Relaxed crystal structures

Cu2CrO5 (I41/a), relaxed in r2SCAN:
{"group": "I4_1/a", "origin": 2, "cell": {"a": 5.695, "c": 11.249}, "sites": [["Cu", "8c", 0, 0, 0], ["Cr", "4b", 0, 0.25, 0.625], ["O", "4a", 0, 0.25, 0.125], ["O", "16f", 0.2866, 0.8544, 0.0425]]}

CuFeO(PO4) (C2/c), relaxed in PBEsol:
{"group": "C2/c", "cell": {"a": 7.176, "b": 8.108, "c": 6.983, "beta": 120.49}, "sites": [["Fe", "4b", 0, 0.5, 0], ["Cu", "4c", 0.25, 0.25, 0], ["P", "4e", 0, 0.1468, 0.25], ["O", "4e", 0, 0.6153, 0.25], ["O", "8f", 0.0734, 0.2676, 0.1277], ["O", "8f", 0.8088, 0.0372, 0.0955]]}
